Relaxed surfaces of HfZn3 (Imma)

Miller indices refer to the conventional cell with roughly a = 5.7 Å, b = 8.0 Å, c = 5.7 Å. A slab's termination, or an adsorbate's site, needn't be the most stable one. Unless it was free, the lattice is the bulk crystal's, which may come from another functional.

A (101) slab (6 Hf and 18 Zn atoms), relaxed in r2SCAN with the first 8 atoms held:
24
Lattice="5.6487 0 0 0.0341 5.6486 0 0 0 25.1058" pbc="T T F"
Zn 1.394 1.438 11.542
Zn 1.412 4.211 11.506
Zn 4.288 4.21 11.542
Zn 4.27 1.437 11.577
Zn 5.622 0.026 13.545
Zn 2.867 2.798 13.545
Hf 2.819 5.61 13.49
Hf 0.055 2.862 13.599
Zn 1.43 1.402 7.647
Zn 4.235 1.402 7.645
Zn 4.252 4.246 7.647
Zn 1.447 4.246 7.663
Hf 2.835 0.01 9.546
Hf 5.655 2.813 9.479
Zn 2.837 2.828 9.652
Zn 0.038 5.644 9.652
Zn 4.228 1.395 15.531
Zn 1.441 1.393 15.56
Zn 1.458 4.257 15.589
Zn 4.243 4.256 15.56
Zn 2.82 2.845 17.387
Zn 0.055 5.627 17.387
Hf 5.632 2.791 17.517
Hf 2.859 0.034 17.578

A (010) slab (6 Hf and 18 Zn atoms), relaxed in r2SCAN with the first 8 atoms held:
24
Lattice="5.6655 0 0 0 5.666 0 0 0 24.9924" pbc="T T F"
Zn 1.416 1.416 11.482
Zn 1.416 4.249 11.482
Zn 4.249 1.416 11.556
Zn 4.249 4.249 11.556
Hf 2.756 0 13.51
Zn 5.615 0 13.51
Hf 0.077 2.833 13.51
Zn 2.883 2.833 13.51
Zn 4.249 1.416 7.632
Zn 4.249 4.249 7.632
Zn 1.416 1.416 7.651
Zn 1.416 4.249 7.651
Hf 2.855 0 9.496
Hf 5.643 2.833 9.496
Zn 0.009 0 9.63
Zn 2.824 2.833 9.63
Zn 1.416 1.416 15.548
Zn 4.249 1.416 15.49
Zn 1.416 4.249 15.548
Zn 4.249 4.249 15.49
Zn 0.041 0 17.341
Zn 2.791 2.833 17.341
Hf 2.902 0 17.497
Hf 5.597 2.833 17.497
